Relaxed crystal structures

Ca2W3O8 (Cm), relaxed in r2SCAN+rVV10:
{"group": "Cm", "cell": {"a": 11.47, "b": 5.806, "c": 5.043, "beta": 105.67}, "sites": [["Ca", "2a", 0, 0, 0], ["Ca", "2a", 0.4444, 0, 0.3294], ["W", "2a", 0.7158, 0, 0.1017], ["W", "4b", 0.2156, 0.2691, 0.6709], ["O", "2a", 0.1169, 0, 0.7195], ["O", "2a", 0.3104, 0, 0.58], ["O", "2a", 0.5815, 0, 0.7424], ["O", "2a", 0.822, 0, 0.5339], ["O", "4b", 0.1179, 0.2766, 0.2671], ["O", "4b", 0.3351, 0.2683, 0.0384]]}

Ca2WO5 (P21/c), relaxed in r2SCAN+rVV10:
{"group": "P2_1/c", "cell": {"a": 7.413, "b": 5.263, "c": 11.03, "beta": 109.29}, "sites": [["Ca", "4e", 0.1543, 0.0845, 0.3135], ["Ca", "4e", 0.3395, 0.5108, 0.1284], ["W", "2a", 0, 0, 0], ["W", "2b", 0.5, 0, 0], ["O", "4e", 0.0046, 0.2258, 0.6115], ["O", "4e", 0.1148, 0.7017, 0.6471], ["O", "4e", 0.251, 0.1284, 0.0003], ["O", "4e", 0.3922, 0.6915, 0.9275], ["O", "4e", 0.4431, 0.1539, 0.8326]]}

BaSrCaWO6 (Cm), relaxed in r2SCAN+rVV10:
{"group": "Cm", "cell": {"a": 10.086, "b": 5.845, "c": 5.903, "beta": 125.2}, "sites": [["Ba", "2a", 0, 0, 0], ["Sr", "2a", 0.4979, 0, 0.484], ["Ca", "2a", 0.2505, 0, 0.7477], ["W", "2a", 0.749, 0, 0.2477], ["O", "2a", 0.5233, 0, 0.9386], ["O", "2a", 0.9769, 0, 0.5326], ["O", "4b", 0.2096, 0.2765, 0.443], ["O", "4b", 0.2863, 0.2599, 0.0683]]}

Ca2MgWO6 (P21/c), relaxed in r2SCAN+rVV10:
{"group": "P2_1/c", "cell": {"a": 5.386, "b": 5.538, "c": 9.367, "beta": 124.95}, "sites": [["Ca", "4e", 0.2364, 0.0509, 0.748], ["Mg", "2a", 0, 0, 0], ["W", "2d", 0.5, 0, 0.5], ["O", "4e", 0.1691, 0.1954, 0.4562], ["O", "4e", 0.259, 0.7154, 0.451], ["O", "4e", 0.3479, 0.0273, 0.259]]}
